Relaxed surfaces of Co17P8 (Fm-3m)

Miller indices refer to the conventional cell with roughly a = 10.3 Å. A slab's termination, or an adsorbate's site, needn't be the most stable one. Unless it was free, the lattice is the bulk crystal's, which may come from another functional.

A (111) slab (34 Co and 16 P atoms, net moment 1.5 μB), relaxed in r2SCAN with the first 21 atoms held:
50
Lattice="7.294 0 0 -3.647 6.3168 0 0 0 25.1896" pbc="T T F"
Co 0 2.111 10.732
Co 3.647 2.106 10.683
Co -1.819 5.261 10.732
Co 1.819 5.261 10.732
P 0 0 11.477
P -1.807 3.168 11.466
P 1.807 3.168 11.466
P 0 6.298 11.466
Co 1.78 1.028 12.207
Co 5.514 1.028 12.207
Co 0 4.211 12.221
Co 3.647 4.261 12.207
Co 3.647 2.106 12.969
Co 0 0 13.716
Co -1.78 3.183 13.73
Co 1.78 3.183 13.73
Co 0 6.267 13.73
P 1.807 1.044 14.471
P 5.487 1.044 14.471
P 0 4.211 14.46
P 3.647 4.23 14.471
Co 0 0 6.793
Co 1.785 1.03 7.885
Co 5.509 1.03 7.885
Co 0 4.211 7.858
Co 3.647 4.256 7.885
P 3.647 2.106 8.489
P 0 2.105 8.553
P -1.824 5.264 8.553
P 1.824 5.264 8.553
Co -1.821 3.16 9.222
Co 1.821 3.16 9.222
Co 0 6.314 9.222
Co 0 0 9.304
Co 0 2.105 15.193
Co -1.824 5.265 15.193
Co 1.824 5.265 15.193
Co 3.647 2.106 15.262
Co 1.814 1.047 16.705
Co 5.48 1.047 16.705
Co 0 4.211 16.691
Co 3.647 4.222 16.705
P 0 2.113 17.369
P 3.647 2.106 17.43
P -1.817 5.26 17.369
P 1.817 5.26 17.369
Co -1.82 3.16 18.041
Co 1.82 3.16 18.041
Co 0 6.313 18.041
Co 0 0 18.059

A (100) slab (68 Co and 32 P atoms), relaxed in r2SCAN:
100
Lattice="7.294 0 0 0 14.5931 0 0 0 24.3351" pbc="T T F"
P 0 3.646 6.971
P 3.647 3.646 7.014
P 0 10.943 6.971
P 3.647 10.943 7.014
Co 1.842 3.651 8.216
Co 5.452 3.651 8.216
Co 1.842 10.947 8.216
Co 5.452 10.947 8.216
Co 3.647 1.921 8.324
Co 3.647 5.373 8.329
Co 3.647 9.218 8.324
Co 3.647 12.67 8.329
Co 2.3 0.001 8.383
Co 4.994 0.001 8.383
Co 0 2.011 8.363
Co 0 5.28 8.368
Co 2.3 7.297 8.383
Co 4.994 7.297 8.383
Co 0 9.308 8.363
Co 0 12.576 8.368
Co 0 7.295 9.224
Co 0 14.591 9.224
P 1.81 1.872 9.611
P 5.484 1.872 9.611
P 1.81 5.429 9.613
P 5.484 5.429 9.613
P 1.81 9.169 9.611
P 5.484 9.169 9.611
P 1.81 12.725 9.613
P 5.484 12.725 9.613
Co 1.811 0.003 10.9
Co 5.483 0.003 10.9
Co 0 1.826 10.923
Co 3.647 1.808 10.87
Co 1.816 3.651 10.875
Co 5.478 3.651 10.875
Co 0 5.472 10.927
Co 3.647 5.491 10.871
Co 1.811 7.299 10.9
Co 5.483 7.299 10.9
Co 0 9.122 10.923
Co 3.647 9.105 10.87
Co 1.816 10.947 10.875
Co 5.478 10.947 10.875
Co 0 12.769 10.927
Co 3.647 12.788 10.871
P 3.647 3.646 12.113
P 3.647 10.942 12.113
P 0 0 12.222
P 3.647 0.001 12.16
P 0 3.644 12.176
P 0 7.297 12.222
P 3.647 7.298 12.16
P 0 10.941 12.176
Co 3.647 1.82 13.412
Co 1.836 3.643 13.435
Co 5.458 3.643 13.435
Co 3.647 5.47 13.408
Co 3.647 9.116 13.412
Co 1.836 10.939 13.435
Co 5.458 10.939 13.435
Co 3.647 12.767 13.408
Co 0 1.837 13.465
Co 0 5.451 13.464
Co 1.831 7.292 13.46
Co 5.463 7.292 13.46
Co 0 9.134 13.465
Co 0 12.747 13.464
Co 1.831 14.588 13.46
Co 5.463 14.588 13.46
P 1.837 1.773 14.724
P 5.457 1.773 14.724
P 1.837 5.514 14.722
P 5.457 5.514 14.722
P 1.837 9.07 14.724
P 5.457 9.07 14.724
P 1.837 12.81 14.722
P 5.457 12.81 14.722
Co 3.647 3.647 15.111
Co 3.647 10.944 15.111
Co 3.647 1.634 15.972
Co 0 1.724 16.011
Co 1.347 3.645 15.952
Co 5.947 3.645 15.952
Co 0 5.569 16.006
Co 3.647 5.663 15.967
Co 3.647 8.931 15.972
Co 0 9.021 16.011
Co 1.347 10.942 15.952
Co 5.947 10.942 15.952
Co 0 12.865 16.006
Co 3.647 12.959 15.967
Co 1.805 7.292 16.12
Co 5.489 7.292 16.12
Co 1.805 14.588 16.12
Co 5.489 14.588 16.12
P 0 0 17.321
P 0 7.296 17.321
P 3.647 0 17.364
P 3.647 7.296 17.364

A (311) slab (68 Co and 32 P atoms, net moment 0.8 μB), relaxed in r2SCAN with the first 34 atoms held:
100
Lattice="7.294 0 0 3.647 12.1019 0 0 0 26.4609" pbc="T T F"
Co 7.294 6.6 11.314
Co 7.294 4.349 11.712
Co 3.647 4.397 11.698
Co 5.466 10.449 11.706
Co 9.122 10.449 11.706
P 3.647 2.209 12.071
P 7.294 2.201 12.091
P 5.454 8.265 12.098
P 9.134 8.265 12.098
Co 7.294 12.076 12.434
Co 1.867 6.038 12.508
Co 5.427 6.038 12.508
Co 3.647 12.098 12.481
Co 1.78 1.661 13.23
Co 5.514 1.661 13.23
Co 3.647 7.703 13.257
Co 7.294 7.725 13.304
P 3.647 5.498 13.647
P 5.454 11.537 13.64
P 9.134 11.537 13.64
P 7.294 5.49 13.667
Co 7.294 3.302 14.04
Co 3.647 3.35 14.027
Co 5.466 9.352 14.033
Co 9.122 9.352 14.033
Co 3.647 1.099 14.424
Co 1.819 4.948 14.816
Co 5.475 4.948 14.816
Co 7.294 10.95 14.822
Co 3.647 10.998 14.808
P 1.807 2.763 15.209
P 5.487 2.763 15.209
P 3.647 8.81 15.181
P 7.294 8.802 15.202
Co 7.141 6.685 7.09
Co 5.305 0.652 7.159
P 7.322 4.469 7.349
P 9.169 10.593 7.446
P 3.627 4.404 7.524
P 5.45 10.504 7.531
Co 0.223 0.049 7.65
Co 2.032 6.065 7.659
Co 3.677 2.286 7.946
Co 7.261 2.332 7.917
Co 5.518 8.369 7.898
Co 9.082 8.409 7.852
Co 5.478 3.936 8.542
Co 7.306 10.025 8.532
Co 1.795 3.855 8.602
Co 3.636 9.932 8.614
P 3.629 7.746 8.917
P 1.809 1.66 8.996
P 5.47 1.731 9.049
P 7.309 7.835 8.98
Co 7.324 5.523 9.291
Co 3.642 5.525 9.401
Co 5.458 11.577 9.429
Co 9.147 11.595 9.396
Co 3.643 1.103 10.146
Co 7.291 1.094 10.146
Co 5.42 7.163 10.093
Co 9.156 7.159 10.088
P 5.463 4.939 10.528
P 7.309 11.032 10.516
P 1.84 4.913 10.558
P 3.644 10.985 10.587
Co 1.823 2.733 10.929
Co 5.467 2.766 10.937
Co 3.646 8.789 10.919
Co 7.293 8.874 10.907
Co 3.636 6.59 15.611
Co 7.304 6.598 15.613
Co 1.78 0.518 15.676
Co 5.518 0.525 15.67
Co 7.296 2.194 16.285
Co 9.126 8.233 16.261
Co 5.462 8.171 16.372
Co 3.636 2.128 16.476
P 5.466 5.963 16.72
P 1.831 5.993 16.798
P 7.291 11.978 16.805
P 3.654 12.018 16.872
Co 5.437 3.757 17.15
Co 7.265 9.798 17.148
Co 1.847 3.78 17.173
Co 3.669 9.817 17.166
Co 7.257 5.312 17.793
Co 3.696 5.276 17.869
Co 5.518 11.312 17.928
Co 9.083 11.358 17.866
Co 1.549 1.544 18.047
Co 3.377 7.58 18.022
Co 7.607 7.576 18.048
Co 5.766 1.549 18.079
P 7.291 3.21 18.288
P 5.465 9.117 18.347
P 9.119 9.236 18.273
P 3.638 3.119 18.435
Co 5.486 6.957 18.736
Co 3.653 0.937 18.801

A (111) slab (68 Co and 32 P atoms, net moment 3.7 μB), relaxed in r2SCAN:
100
Lattice="7.294 0 0 0 12.6336 0 0 0 25.9373" pbc="T T F"
Co 0 12.63 6.788
Co 1.781 1.027 7.883
Co 5.513 1.027 7.883
Co 0 4.205 7.862
Co 3.647 4.211 7.885
Co 1.832 7.368 7.884
Co 5.462 7.368 7.884
Co 3.647 10.532 7.851
Co 0 10.577 7.883
P 3.647 2.089 8.489
P 0 8.436 8.496
P 3.647 8.429 8.544
P 1.821 11.583 8.549
P 5.473 11.583 8.549
P 0 2.098 8.557
P 1.818 5.261 8.553
P 5.476 5.261 8.553
Co 1.819 3.157 9.218
Co 5.475 3.157 9.218
Co 0 6.313 9.217
Co 3.647 6.315 9.213
Co 1.83 9.482 9.216
Co 5.464 9.482 9.216
Co 3.647 12.624 9.216
Co 0 12.631 9.31
Co 0 2.114 10.739
Co 3.647 2.097 10.673
Co 1.819 5.263 10.73
Co 5.475 5.263 10.73
Co 0 8.432 10.673
Co 3.647 8.425 10.724
Co 1.83 11.576 10.735
Co 5.464 11.576 10.735
P 3.647 6.316 11.433
P 0 0 11.481
P 1.806 3.169 11.455
P 5.488 3.169 11.455
P 0 6.306 11.456
P 1.851 9.49 11.452
P 5.443 9.49 11.452
P 3.647 12.595 11.451
Co 1.785 1.023 12.213
Co 5.509 1.023 12.213
Co 0 4.215 12.22
Co 3.647 4.266 12.21
Co 1.873 7.35 12.209
Co 5.421 7.35 12.209
Co 3.647 10.524 12.241
Co 0 10.574 12.212
Co 3.647 2.106 12.969
Co 0 8.422 12.969
Co 1.785 3.188 13.724
Co 5.509 3.188 13.724
Co 0 6.27 13.725
Co 3.647 6.321 13.697
Co 1.873 9.495 13.728
Co 5.421 9.495 13.728
Co 0 12.63 13.717
Co 3.647 12.579 13.728
P 1.806 1.042 14.482
P 5.488 1.042 14.482
P 0 4.211 14.456
P 3.647 4.25 14.486
P 1.851 7.355 14.485
P 5.443 7.355 14.485
P 0 10.539 14.481
P 3.647 10.529 14.504
Co 0 2.098 15.198
Co 1.83 5.269 15.202
Co 5.464 5.269 15.202
Co 3.647 8.419 15.213
Co 1.819 11.582 15.207
Co 5.475 11.582 15.207
Co 3.647 2.114 15.265
Co 0 8.413 15.264
Co 0 4.213 16.628
Co 1.819 1.054 16.72
Co 5.475 1.054 16.72
Co 3.647 4.221 16.722
Co 1.83 7.363 16.722
Co 5.464 7.363 16.722
Co 0 10.532 16.72
Co 3.647 10.53 16.724
P 0 2.113 17.381
P 3.647 2.122 17.449
P 1.821 5.262 17.388
P 5.473 5.262 17.388
P 0 8.409 17.441
P 3.647 8.416 17.393
P 1.818 11.584 17.384
P 5.476 11.584 17.384
Co 0 0.006 18.075
Co 3.647 0 18.052
Co 1.781 3.184 18.054
Co 5.513 3.184 18.054
Co 0 6.268 18.055
Co 3.647 6.313 18.087
Co 1.832 9.477 18.054
Co 5.462 9.477 18.054
Co 0 4.215 19.149
